Relaxed structures: I4/mmm NbPd3(101) on P63/mmc BN(0001)

4 cells of NbPd3(101) on 12 of BN(0001), with [010] along [1-210]; the film is strained by −2.5% and −3.7% in the plane and +3.6% along its normal. The learned potential PET-MAD placed the film on the substrate, for up to three pairs of terminations. DFT then relaxed up to 6 Å on each side of the interface, with the rest of the substrate held and the rest of the film rigid, and the same atoms of each slab alone.

The interface (72 B, 72 N, 16 Nb and 48 Pd atoms), relaxed in r2SCAN+rVV10:
208
Lattice="-3.7534 -6.5011 0 7.5069 -4.3341 0 0 0 46.08" pbc="T T F"
N 2.519 -10.113 6.98
B 1.268 -9.39 6.981
B 3.77 -9.39 6.981
N -1.235 -7.946 6.98
N 1.268 -7.946 6.98
N 3.77 -7.946 6.98
B -2.486 -7.223 6.981
B 0.017 -7.223 6.981
B 2.519 -7.223 6.981
B 5.021 -7.223 6.981
N -2.486 -5.779 6.98
N 0.017 -5.779 6.98
N 2.519 -5.779 6.98
N 5.021 -5.779 6.98
B -1.234 -5.056 6.981
B 1.268 -5.056 6.981
B 3.77 -5.056 6.981
B 6.272 -5.056 6.981
N -1.235 -3.612 6.98
N 1.268 -3.612 6.98
N 3.77 -3.612 6.98
B 0.017 -2.889 6.981
B 2.519 -2.889 6.981
N 0.017 -1.444 6.98
N 3.744 -9.4 10.303
B 1.242 -7.955 10.304
B 3.744 -7.955 10.304
N -0.01 -7.233 10.303
N 2.493 -7.233 10.303
N 4.995 -7.233 10.303
B -2.512 -5.788 10.304
B -0.01 -5.788 10.304
B 2.493 -5.788 10.304
B 4.995 -5.788 10.304
N -1.261 -5.066 10.303
N 1.241 -5.066 10.303
N 3.744 -5.066 10.303
N 6.246 -5.066 10.303
B -1.261 -3.621 10.304
B 1.242 -3.621 10.304
B 3.744 -3.621 10.304
B 6.246 -3.621 10.304
N -0.01 -2.899 10.303
N 2.493 -2.899 10.303
N 4.995 -2.899 10.303
B -0.01 -1.454 10.304
B 2.493 -1.454 10.304
N 1.241 -0.732 10.303
B 3.753 -9.39 13.672
N 1.251 -7.946 13.672
N 3.753 -7.946 13.672
B 0 -7.224 13.672
B 2.502 -7.223 13.672
B 5.005 -7.223 13.672
N -2.502 -5.779 13.672
N 0 -5.779 13.672
N 2.502 -5.779 13.672
N 5.005 -5.779 13.672
B -1.251 -5.056 13.672
B 1.251 -5.056 13.672
B 3.753 -5.056 13.672
B 6.256 -5.056 13.672
N -1.251 -3.612 13.672
N 1.251 -3.612 13.672
N 3.753 -3.612 13.672
N 6.256 -3.612 13.672
B 0 -2.889 13.672
B 2.502 -2.889 13.672
B 5.005 -2.889 13.672
N 0 -1.445 13.672
N 2.502 -1.445 13.672
B 1.251 -0.722 13.672
N 3.753 -9.39 16.908
B 1.251 -7.946 16.908
B 3.753 -7.946 16.908
N 0 -7.224 16.908
N 2.502 -7.223 16.908
N 5.005 -7.223 16.908
B -2.502 -5.779 16.908
B 0 -5.779 16.908
B 2.502 -5.779 16.908
B 5.005 -5.779 16.908
N -1.251 -5.056 16.908
N 1.251 -5.056 16.908
N 3.753 -5.056 16.908
N 6.256 -5.056 16.908
B -1.251 -3.612 16.908
B 1.251 -3.612 16.908
B 3.753 -3.612 16.908
B 6.256 -3.612 16.908
N 0 -2.889 16.908
N 2.502 -2.889 16.908
N 5.005 -2.889 16.908
B 0 -1.445 16.908
B 2.502 -1.445 16.908
N 1.251 -0.722 16.908
N 2.497 -10.099 20.194
B 1.245 -9.376 20.181
B 3.747 -9.374 20.195
N -1.258 -7.933 20.188
N 1.243 -7.932 20.171
N 3.748 -7.93 20.187
B -2.508 -7.208 20.197
B -0.007 -7.209 20.181
B 2.496 -7.209 20.179
B 5 -7.21 20.196
N -2.511 -5.764 20.203
N -0.008 -5.764 20.185
N 2.498 -5.764 20.171
N 4.998 -5.765 20.195
B -1.26 -5.043 20.2
B 1.245 -5.044 20.18
B 3.747 -5.04 20.182
B 6.249 -5.042 20.198
N -1.256 -3.598 20.204
N 1.243 -3.599 20.188
N 3.747 -3.595 20.185
B -0.007 -2.875 20.198
B 2.494 -2.876 20.185
N -0.006 -1.43 20.199
N 2.494 -7.198 23.151
B 1.237 -7.9 23.292
N -0.018 -7.181 23.283
B 2.48 -5.757 23.309
B -0.03 -5.736 23.341
N 1.231 -5.026 23.297
N 6.232 -5.019 23.271
B -0.027 -1.407 23.344
B 2.493 -10.085 23.35
B -1.258 -7.91 23.391
B 4.996 -5.75 23.35
B 1.238 -3.587 23.398
N 1.256 -9.338 23.503
B 3.73 -7.907 23.482
N 3.733 -5.051 23.512
N -0.002 -2.844 23.483
N 2.468 -2.845 23.536
N 1.23 -0.71 23.481
N 3.715 -9.351 23.628
N 4.975 -7.177 23.625
N -1.236 -5.043 23.76
B 3.74 -3.578 23.921
B -2.531 -5.789 24
B -1.237 -3.55 23.995
Nb 1.122 -2.057 25.489
Nb 2.34 -9.147 25.647
Nb 4.164 -6.078 25.664
Nb -0.375 -5.521 25.854
Pd 3.706 -3.553 26.207
Pd -2.878 -6.159 26.382
Pd -1.076 -3.037 26.396
Pd 1.789 -6.765 26.561
Pd 5.906 -4.802 27.211
Pd -0.717 -7.658 27.287
Pd 1.302 -4.16 27.302
Pd 4.029 -8.073 27.453
Pd 1.524 -8.854 28.309
Pd 3.463 -5.502 28.309
Pd -1.248 -5.022 28.323
Pd 0.585 -1.74 28.285
Nb 3.787 -10.125 29.213
Nb 5.688 -6.825 29.205
Nb 0.984 -6.307 29.167
Nb 2.865 -3.057 29.267
Pd 3.235 -7.607 30.088
Pd -1.451 -7.07 30.087
Pd 5.125 -4.364 30.111
Pd 0.425 -3.816 30.086
Pd 0.786 -8.349 31.005
Pd 2.653 -5.114 31.004
Pd -2.038 -4.562 30.996
Pd -0.146 -1.322 31.012
Pd 3.027 -9.653 31.926
Pd 4.903 -6.403 31.926
Pd 0.211 -5.861 31.926
Pd 2.088 -2.611 31.926
Nb 2.456 -7.156 32.823
Nb -2.236 -6.614 32.823
Nb 4.332 -3.905 32.823
Nb -0.359 -3.364 32.823
Pd 4.698 -8.452 33.719
Pd 0.006 -7.91 33.719
Pd 6.575 -5.202 33.719
Pd 1.883 -4.66 33.719
Pd 2.245 -9.203 34.613
Pd 4.121 -5.952 34.613
Pd -0.57 -5.411 34.613
Pd 1.306 -2.16 34.613
Pd 1.674 -6.706 35.492
Pd -3.018 -6.164 35.492
Pd 3.551 -3.456 35.492
Pd -1.141 -2.914 35.492
Nb 3.924 -8.006 36.522
Nb -0.768 -7.465 36.522
Nb 5.801 -4.756 36.522
Nb 1.109 -4.214 36.522
Pd 1.467 -8.754 37.265
Pd 3.343 -5.504 37.265
Pd -1.348 -4.962 37.265
Pd 0.528 -1.711 37.265
Pd 3.723 -10.056 38.225
Pd 5.6 -6.805 38.225
Pd 0.908 -6.263 38.225
Pd 2.785 -3.013 38.225
Pd 3.151 -7.559 39.002
Pd -1.54 -7.018 39.002
Pd 5.028 -4.309 39.002
Pd 0.336 -3.767 39.002

The strained slab of I4/mmm NbPd3(101) alone (16 Nb and 48 Pd atoms), relaxed in r2SCAN+rVV10:
64
Lattice="-3.7534 -6.5011 0 7.5069 -4.3341 0 0 0 26.88" pbc="T T F"
Nb 2.298 -9.185 6.818
Nb 4.175 -5.935 6.818
Nb -0.517 -5.393 6.818
Nb 1.36 -2.142 6.818
Pd 1.798 -6.73 7.38
Pd -2.893 -6.188 7.38
Pd 3.675 -3.479 7.38
Pd -1.017 -2.937 7.38
Pd 4.047 -8.028 8.399
Pd -0.645 -7.486 8.399
Pd 5.924 -4.777 8.399
Pd 1.232 -4.236 8.399
Pd 1.56 -8.759 9.319
Pd 3.437 -5.509 9.319
Pd -1.255 -4.967 9.319
Pd 0.622 -1.716 9.319
Nb 3.809 -10.057 10.258
Nb 5.686 -6.807 10.258
Nb 0.994 -6.265 10.258
Nb 2.871 -3.014 10.258
Pd 3.237 -7.56 11.121
Pd -1.455 -7.018 11.121
Pd 5.113 -4.309 11.121
Pd 0.421 -3.768 11.121
Pd 0.781 -8.309 12.026
Pd 2.658 -5.059 12.026
Pd -2.034 -4.517 12.026
Pd -0.157 -1.266 12.026
Pd 3.026 -9.605 12.953
Pd 4.903 -6.355 12.953
Pd 0.211 -5.813 12.953
Pd 2.088 -2.563 12.953
Nb 2.455 -7.108 13.851
Nb -2.236 -6.566 13.851
Nb 4.332 -3.857 13.851
Nb -0.36 -3.316 13.851
Pd 4.697 -8.404 14.747
Pd 0.006 -7.862 14.747
Pd 6.574 -5.154 14.747
Pd 1.883 -4.612 14.747
Pd 2.244 -9.155 15.641
Pd 4.121 -5.904 15.641
Pd -0.571 -5.363 15.641
Pd 1.306 -2.112 15.641
Pd 1.674 -6.658 16.52
Pd -3.018 -6.116 16.52
Pd 3.55 -3.408 16.52
Pd -1.141 -2.866 16.52
Nb 3.924 -7.958 17.549
Nb -0.768 -7.417 17.549
Nb 5.8 -4.708 17.549
Nb 1.108 -4.166 17.549
Pd 1.466 -8.706 18.292
Pd 3.343 -5.456 18.292
Pd -1.349 -4.914 18.292
Pd 0.528 -1.663 18.292
Pd 3.723 -10.008 19.253
Pd 5.6 -6.757 19.253
Pd 0.908 -6.215 19.253
Pd 2.784 -2.965 19.253
Pd 3.151 -7.511 20.03
Pd -1.541 -6.97 20.03
Pd 5.028 -4.261 20.03
Pd 0.336 -3.719 20.03

The interface (72 B, 72 N, 16 Nb and 48 Pd atoms), relaxed in r2SCAN+rVV10:
208
Lattice="-3.7534 -6.5011 0 7.5069 -4.3341 0 0 0 46.08" pbc="T T F"
N 2.519 -10.113 6.739
B 1.268 -9.39 6.739
B 3.77 -9.39 6.739
N -1.235 -7.946 6.739
N 1.268 -7.946 6.739
N 3.77 -7.946 6.739
B -2.486 -7.223 6.739
B 0.017 -7.223 6.739
B 2.519 -7.223 6.739
B 5.021 -7.223 6.739
N -2.486 -5.779 6.739
N 0.017 -5.779 6.739
N 2.519 -5.779 6.739
N 5.021 -5.779 6.739
B -1.234 -5.056 6.739
B 1.268 -5.056 6.739
B 3.77 -5.056 6.739
B 6.272 -5.056 6.739
N -1.235 -3.612 6.739
N 1.268 -3.612 6.739
N 3.77 -3.612 6.739
B 0.017 -2.889 6.739
B 2.519 -2.889 6.739
N 0.017 -1.444 6.739
N 3.744 -9.4 10.062
B 1.242 -7.955 10.062
B 3.744 -7.955 10.062
N -0.01 -7.233 10.062
N 2.493 -7.233 10.062
N 4.995 -7.233 10.062
B -2.512 -5.788 10.062
B -0.01 -5.788 10.062
B 2.493 -5.788 10.062
B 4.995 -5.788 10.062
N -1.261 -5.066 10.062
N 1.241 -5.066 10.062
N 3.744 -5.066 10.062
N 6.246 -5.066 10.062
B -1.261 -3.621 10.062
B 1.242 -3.621 10.062
B 3.744 -3.621 10.062
B 6.246 -3.621 10.062
N -0.01 -2.899 10.062
N 2.493 -2.899 10.062
N 4.995 -2.899 10.062
B -0.01 -1.454 10.062
B 2.493 -1.454 10.062
N 1.241 -0.732 10.062
B 3.753 -9.39 13.431
N 1.251 -7.946 13.431
N 3.753 -7.946 13.431
B 0 -7.224 13.431
B 2.502 -7.223 13.431
B 5.005 -7.223 13.431
N -2.502 -5.779 13.431
N 0 -5.779 13.431
N 2.502 -5.779 13.431
N 5.005 -5.779 13.431
B -1.251 -5.056 13.431
B 1.251 -5.056 13.431
B 3.753 -5.056 13.431
B 6.256 -5.056 13.431
N -1.251 -3.612 13.431
N 1.251 -3.612 13.431
N 3.753 -3.612 13.431
N 6.256 -3.612 13.431
B 0 -2.889 13.431
B 2.502 -2.889 13.431
B 5.005 -2.889 13.431
N 0 -1.445 13.431
N 2.502 -1.445 13.431
B 1.251 -0.722 13.431
N 3.753 -9.39 16.666
B 1.251 -7.946 16.666
B 3.753 -7.946 16.666
N 0 -7.224 16.666
N 2.502 -7.223 16.666
N 5.005 -7.223 16.666
B -2.502 -5.779 16.666
B 0 -5.779 16.666
B 2.502 -5.779 16.666
B 5.005 -5.779 16.666
N -1.251 -5.056 16.666
N 1.251 -5.056 16.666
N 3.753 -5.056 16.666
N 6.256 -5.056 16.666
B -1.251 -3.612 16.666
B 1.251 -3.612 16.666
B 3.753 -3.612 16.666
B 6.256 -3.612 16.666
N 0 -2.889 16.666
N 2.502 -2.889 16.666
N 5.005 -2.889 16.666
B 0 -1.445 16.666
B 2.502 -1.445 16.666
N 1.251 -0.722 16.666
B 3.747 -9.391 19.964
N 1.245 -7.947 19.965
N 3.747 -7.946 19.962
B -0.006 -7.224 19.965
B 2.496 -7.224 19.964
B 4.998 -7.224 19.964
N -2.508 -5.779 19.965
N -0.007 -5.779 19.963
N 2.496 -5.779 19.965
N 4.999 -5.779 19.962
B -1.258 -5.057 19.963
B 1.245 -5.057 19.964
B 3.748 -5.057 19.963
B 6.25 -5.057 19.964
N -1.258 -3.612 19.964
N 1.245 -3.612 19.962
N 3.748 -3.613 19.964
N 6.25 -3.612 19.962
B -0.006 -2.891 19.964
B 2.497 -2.89 19.964
B 4.999 -2.89 19.964
N -0.006 -1.446 19.965
N 2.496 -1.446 19.963
B 1.246 -0.723 19.963
N 3.705 -9.376 23.222
B 3.708 -7.932 23.244
N -0.05 -7.208 23.219
N 2.455 -7.208 23.245
N 4.955 -7.207 23.219
N 1.201 -5.042 23.22
N 6.206 -5.042 23.219
B 1.205 -3.598 23.239
B 6.21 -3.599 23.245
N -0.047 -2.876 23.231
N 2.454 -2.874 23.22
N 4.957 -2.876 23.249
B 1.2 -7.929 23.258
B -2.557 -5.761 23.273
B -0.044 -5.767 23.253
B 2.446 -5.765 23.267
B 4.961 -5.767 23.257
N -1.3 -5.041 23.285
N 3.704 -5.041 23.3
B -1.302 -3.59 23.259
B 3.702 -3.59 23.268
B -0.055 -1.432 23.259
B 2.459 -1.432 23.253
N 1.203 -0.708 23.282
Pd 1.706 -8.262 25.867
Pd 3.598 -5.02 25.873
Pd -1.1 -4.474 25.871
Pd 0.774 -1.224 25.87
Pd 4.198 -7.544 26.805
Pd -0.488 -6.996 26.803
Pd 6.084 -4.278 26.805
Pd 1.386 -3.742 26.806
Nb 1.923 -6.221 27.593
Nb -2.768 -5.679 27.594
Nb 3.801 -2.969 27.593
Nb -0.893 -2.427 27.592
Pd 2.46 -8.697 28.568
Pd 4.332 -5.444 28.553
Pd -0.357 -4.904 28.56
Pd 1.52 -1.653 28.561
Pd 4.907 -7.941 29.475
Pd 0.215 -7.401 29.475
Pd 6.782 -4.694 29.475
Pd 2.091 -4.15 29.476
Pd 2.671 -6.649 30.367
Pd -2.022 -6.109 30.366
Pd 4.545 -3.403 30.367
Pd -0.145 -2.859 30.367
Nb 3.23 -9.142 31.247
Nb 5.106 -5.891 31.247
Nb 0.414 -5.35 31.247
Nb 2.291 -2.098 31.247
Pd 0.971 -7.837 32.157
Pd 2.848 -4.587 32.157
Pd -1.844 -4.045 32.157
Pd 0.033 -0.794 32.157
Pd 3.434 -7.093 33.077
Pd -1.258 -6.551 33.077
Pd 5.311 -3.842 33.077
Pd 0.619 -3.3 33.077
Pd 4.017 -9.596 33.994
Pd 5.894 -6.345 33.994
Pd 1.202 -5.803 33.994
Pd 3.079 -2.553 33.994
Nb 1.77 -8.299 34.849
Nb 3.647 -5.049 34.849
Nb -1.045 -4.507 34.849
Nb 0.832 -1.256 34.849
Pd 4.212 -7.542 35.776
Pd -0.48 -7 35.776
Pd 6.088 -4.291 35.776
Pd 1.396 -3.75 35.776
Pd 1.987 -6.26 36.69
Pd -2.705 -5.718 36.69
Pd 3.864 -3.009 36.69
Pd -0.828 -2.468 36.69
Pd 2.572 -8.762 37.677
Pd 4.448 -5.511 37.677
Pd -0.243 -4.97 37.677
Pd 1.633 -1.719 37.677
Nb 5.01 -8.006 38.377
Nb 0.319 -7.464 38.377
Nb 6.887 -4.755 38.377
Nb 2.195 -4.214 38.377
Pd 2.653 -6.644 39.383
Pd -2.039 -6.102 39.383
Pd 4.53 -3.393 39.383
Pd -0.162 -2.852 39.383

The strained slab of I4/mmm NbPd3(101) alone (16 Nb and 48 Pd atoms), relaxed in r2SCAN+rVV10:
64
Lattice="-3.7534 -6.5011 0 7.5069 -4.3341 0 0 0 26.88" pbc="T T F"
Pd 1.677 -8.245 6.699
Pd 3.554 -4.995 6.699
Pd -1.138 -4.453 6.699
Pd 0.739 -1.202 6.699
Pd 4.167 -7.516 7.616
Pd -0.525 -6.974 7.616
Pd 6.044 -4.265 7.616
Pd 1.352 -3.723 7.616
Nb 1.891 -6.201 8.39
Nb -2.8 -5.659 8.39
Nb 3.768 -2.951 8.39
Nb -0.924 -2.409 8.39
Pd 2.442 -8.687 9.381
Pd 4.319 -5.436 9.381
Pd -0.373 -4.894 9.381
Pd 1.504 -1.644 9.381
Pd 4.893 -7.934 10.28
Pd 0.201 -7.393 10.28
Pd 6.769 -4.684 10.28
Pd 2.078 -4.142 10.28
Pd 2.656 -6.643 11.177
Pd -2.036 -6.101 11.177
Pd 4.532 -3.392 11.177
Pd -0.16 -2.851 11.177
Nb 3.219 -9.135 12.053
Nb 5.096 -5.885 12.053
Nb 0.404 -5.343 12.053
Nb 2.281 -2.092 12.053
Pd 0.963 -7.833 12.963
Pd 2.84 -4.582 12.963
Pd -1.852 -4.04 12.963
Pd 0.025 -0.79 12.963
Pd 3.426 -7.088 13.883
Pd -1.266 -6.546 13.883
Pd 5.303 -3.837 13.883
Pd 0.611 -3.295 13.883
Pd 4.009 -9.591 14.8
Pd 5.886 -6.34 14.8
Pd 1.194 -5.799 14.8
Pd 3.071 -2.548 14.8
Nb 1.762 -8.294 15.655
Nb 3.639 -5.044 15.655
Nb -1.053 -4.502 15.655
Nb 0.824 -1.252 15.655
Pd 4.204 -7.537 16.582
Pd -0.488 -6.995 16.582
Pd 6.08 -4.287 16.582
Pd 1.388 -3.745 16.582
Pd 1.979 -6.255 17.497
Pd -2.713 -5.713 17.497
Pd 3.856 -3.005 17.497
Pd -0.836 -2.463 17.497
Pd 2.564 -8.757 18.483
Pd 4.44 -5.507 18.483
Pd -0.251 -4.965 18.483
Pd 1.625 -1.714 18.483
Nb 5.002 -8.001 19.184
Nb 0.311 -7.459 19.184
Nb 6.879 -4.75 19.184
Nb 2.187 -4.209 19.184
Pd 2.645 -6.639 20.189
Pd -2.047 -6.098 20.189
Pd 4.522 -3.389 20.189
Pd -0.17 -2.847 20.189

The interface (72 B, 72 N, 16 Nb and 48 Pd atoms), relaxed in r2SCAN+rVV10:
208
Lattice="-3.7534 -6.5011 0 7.5069 -4.3341 0 0 0 46.08" pbc="T T F"
N 2.519 -10.113 6.668
B 1.268 -9.39 6.669
B 3.77 -9.39 6.669
N -1.235 -7.946 6.668
N 1.268 -7.946 6.668
N 3.77 -7.946 6.668
B -2.486 -7.223 6.669
B 0.017 -7.223 6.669
B 2.519 -7.223 6.669
B 5.021 -7.223 6.669
N -2.486 -5.779 6.668
N 0.017 -5.779 6.668
N 2.519 -5.779 6.668
N 5.021 -5.779 6.668
B -1.234 -5.056 6.669
B 1.268 -5.056 6.669
B 3.77 -5.056 6.669
B 6.272 -5.056 6.669
N -1.235 -3.612 6.668
N 1.268 -3.612 6.668
N 3.77 -3.612 6.668
B 0.017 -2.889 6.669
B 2.519 -2.889 6.669
N 0.017 -1.444 6.668
N 3.744 -9.4 9.992
B 1.242 -7.955 9.992
B 3.744 -7.955 9.992
N -0.01 -7.233 9.992
N 2.493 -7.233 9.992
N 4.995 -7.233 9.992
B -2.512 -5.788 9.992
B -0.01 -5.788 9.992
B 2.493 -5.788 9.992
B 4.995 -5.788 9.992
N -1.261 -5.066 9.992
N 1.241 -5.066 9.992
N 3.744 -5.066 9.992
N 6.246 -5.066 9.992
B -1.261 -3.621 9.992
B 1.242 -3.621 9.992
B 3.744 -3.621 9.992
B 6.246 -3.621 9.992
N -0.01 -2.899 9.992
N 2.493 -2.899 9.992
N 4.995 -2.899 9.992
B -0.01 -1.454 9.992
B 2.493 -1.454 9.992
N 1.241 -0.732 9.992
B 3.753 -9.39 13.36
N 1.251 -7.946 13.36
N 3.753 -7.946 13.36
B 0 -7.224 13.36
B 2.502 -7.223 13.36
B 5.005 -7.223 13.36
N -2.502 -5.779 13.36
N 0 -5.779 13.36
N 2.502 -5.779 13.36
N 5.005 -5.779 13.36
B -1.251 -5.056 13.36
B 1.251 -5.056 13.36
B 3.753 -5.056 13.36
B 6.256 -5.056 13.36
N -1.251 -3.612 13.36
N 1.251 -3.612 13.36
N 3.753 -3.612 13.36
N 6.256 -3.612 13.36
B 0 -2.889 13.36
B 2.502 -2.889 13.36
B 5.005 -2.889 13.36
N 0 -1.445 13.36
N 2.502 -1.445 13.36
B 1.251 -0.722 13.36
N 3.753 -9.39 16.596
B 1.251 -7.946 16.596
B 3.753 -7.946 16.596
N 0 -7.224 16.596
N 2.502 -7.223 16.596
N 5.005 -7.223 16.596
B -2.502 -5.779 16.596
B 0 -5.779 16.596
B 2.502 -5.779 16.596
B 5.005 -5.779 16.596
N -1.251 -5.056 16.596
N 1.251 -5.056 16.596
N 3.753 -5.056 16.596
N 6.256 -5.056 16.596
B -1.251 -3.612 16.596
B 1.251 -3.612 16.596
B 3.753 -3.612 16.596
B 6.256 -3.612 16.596
N 0 -2.889 16.596
N 2.502 -2.889 16.596
N 5.005 -2.889 16.596
B 0 -1.445 16.596
B 2.502 -1.445 16.596
N 1.251 -0.722 16.596
N 2.504 -10.103 19.909
B 1.254 -9.38 19.908
B 3.756 -9.381 19.909
N -1.249 -7.936 19.907
N 1.254 -7.935 19.91
N 3.757 -7.936 19.909
B -2.5 -7.214 19.909
B 0.002 -7.214 19.909
B 2.506 -7.214 19.909
B 5.008 -7.214 19.908
N -2.5 -5.769 19.909
N 0.003 -5.769 19.908
N 2.506 -5.769 19.909
N 5.008 -5.769 19.906
B -1.249 -5.047 19.909
B 1.255 -5.048 19.909
B 3.757 -5.046 19.909
B 6.258 -5.046 19.908
N -1.248 -3.602 19.909
N 1.254 -3.603 19.91
N 3.756 -3.601 19.909
B 0.003 -2.88 19.907
B 2.505 -2.879 19.909
N 0.002 -1.436 19.909
N -2.536 -7.185 23.143
N 3.723 -5.018 23.132
B 2.471 -10.074 23.225
N 3.717 -9.35 23.2
B -1.288 -7.906 23.188
B 1.212 -7.903 23.249
B 3.719 -7.907 23.215
N -0.037 -7.182 23.197
N 2.466 -7.183 23.227
N 4.968 -7.183 23.197
B -2.537 -5.74 23.188
B -0.035 -5.737 23.195
B 2.471 -5.733 23.204
B 4.97 -5.738 23.184
N -1.285 -5.016 23.166
N 1.216 -5.015 23.201
N 6.221 -5.015 23.197
B -1.293 -3.575 23.239
B 1.22 -3.574 23.237
B 3.714 -3.578 23.215
N 2.466 -2.85 23.201
B -0.033 -1.398 23.229
N 1.215 -9.351 23.257
N -0.037 -2.849 23.292
Pd 2.557 -6.417 25.928
Pd -2.139 -5.847 25.936
Pd 4.464 -3.136 25.921
Pd -0.229 -2.627 25.91
Nb 4.871 -7.739 26.913
Nb 0.181 -7.188 26.919
Nb 6.757 -4.477 26.909
Nb 2.061 -3.944 26.903
Pd 4.363 -5.27 27.598
Pd -0.327 -4.732 27.632
Pd 1.55 -1.478 27.619
Pd 2.492 -8.523 27.652
Pd 1.902 -6.008 28.611
Pd -2.793 -5.476 28.63
Pd 3.77 -2.77 28.599
Pd -0.919 -2.219 28.582
Pd 4.131 -7.294 29.526
Pd -0.563 -6.763 29.527
Pd 5.998 -4.057 29.525
Pd 1.309 -3.505 29.522
Nb 1.693 -8.064 30.451
Nb 3.569 -4.811 30.45
Nb -1.12 -4.268 30.45
Nb 0.753 -1.022 30.45
Pd 3.94 -9.361 31.316
Pd 5.818 -6.111 31.312
Pd 1.126 -5.568 31.314
Pd 3.003 -2.319 31.313
Pd 3.363 -6.861 32.233
Pd -1.329 -6.319 32.233
Pd 5.24 -3.61 32.233
Pd 0.548 -3.068 32.233
Pd 0.904 -7.607 33.15
Pd 2.78 -4.356 33.15
Pd -1.911 -3.815 33.15
Pd -0.035 -0.564 33.15
Nb 3.148 -8.902 34.047
Nb 5.025 -5.651 34.047
Nb 0.333 -5.109 34.047
Nb 2.21 -1.859 34.047
Pd 2.582 -6.408 34.931
Pd -2.11 -5.867 34.931
Pd 4.458 -3.158 34.931
Pd -0.233 -2.616 34.931
Pd 4.822 -7.703 35.831
Pd 0.13 -7.161 35.831
Pd 6.698 -4.453 35.831
Pd 2.006 -3.911 35.831
Pd 2.377 -8.457 36.717
Pd 4.254 -5.206 36.717
Pd -0.438 -4.664 36.717
Pd 1.439 -1.414 36.717
Nb 1.806 -5.959 37.711
Nb -2.886 -5.417 37.711
Nb 3.682 -2.708 37.711
Nb -1.009 -2.167 37.711
Pd 4.071 -7.268 38.499
Pd -0.621 -6.726 38.499
Pd 5.947 -4.017 38.499
Pd 1.256 -3.476 38.499
Pd 1.582 -8.002 39.422
Pd 3.458 -4.752 39.422
Pd -1.233 -4.21 39.422
Pd 0.643 -0.959 39.422

The strained slab of I4/mmm NbPd3(101) alone (16 Nb and 48 Pd atoms), relaxed in r2SCAN+rVV10:
64
Lattice="-3.7534 -6.5011 0 7.5069 -4.3341 0 0 0 26.88" pbc="T T F"
Pd 2.538 -6.385 6.693
Pd -2.154 -5.842 6.693
Pd 4.415 -3.134 6.693
Pd -0.277 -2.592 6.693
Nb 4.841 -7.714 7.659
Nb 0.149 -7.172 7.659
Nb 6.718 -4.464 7.659
Nb 2.026 -3.922 7.659
Pd 2.447 -8.499 8.386
Pd 4.324 -5.248 8.386
Pd -0.368 -4.707 8.386
Pd 1.509 -1.456 8.386
Pd 1.851 -5.987 9.37
Pd -2.841 -5.446 9.37
Pd 3.727 -2.737 9.369
Pd -0.964 -2.195 9.369
Pd 4.077 -7.273 10.289
Pd -0.614 -6.731 10.289
Pd 5.954 -4.022 10.289
Pd 1.262 -3.481 10.289
Nb 1.647 -8.037 11.204
Nb 3.523 -4.786 11.204
Nb -1.168 -4.245 11.204
Nb 0.708 -0.994 11.204
Pd 3.893 -9.334 12.077
Pd 5.77 -6.083 12.077
Pd 1.078 -5.541 12.077
Pd 2.954 -2.291 12.077
Pd 3.314 -6.833 12.994
Pd -1.378 -6.291 12.994
Pd 5.19 -3.582 12.994
Pd 0.499 -3.04 12.994
Pd 0.854 -7.579 13.911
Pd 2.731 -4.328 13.911
Pd -1.961 -3.787 13.911
Pd -0.084 -0.536 13.911
Nb 3.099 -8.874 14.809
Nb 4.975 -5.623 14.809
Nb 0.284 -5.081 14.809
Nb 2.16 -1.831 14.809
Pd 2.533 -6.38 15.692
Pd -2.159 -5.839 15.692
Pd 4.409 -3.13 15.692
Pd -0.283 -2.588 15.692
Pd 4.772 -7.675 16.592
Pd 0.081 -7.133 16.592
Pd 6.649 -4.425 16.592
Pd 1.957 -3.883 16.592
Pd 2.328 -8.429 17.479
Pd 4.205 -5.178 17.479
Pd -0.487 -4.636 17.479
Pd 1.389 -1.386 17.479
Nb 1.756 -5.931 18.472
Nb -2.936 -5.389 18.472
Nb 3.633 -2.68 18.472
Nb -1.059 -2.139 18.472
Pd 4.021 -7.24 19.26
Pd -0.67 -6.698 19.26
Pd 5.898 -3.989 19.26
Pd 1.206 -3.448 19.26
Pd 1.532 -7.974 20.184
Pd 3.409 -4.724 20.184
Pd -1.283 -4.182 20.184
Pd 0.594 -0.931 20.184
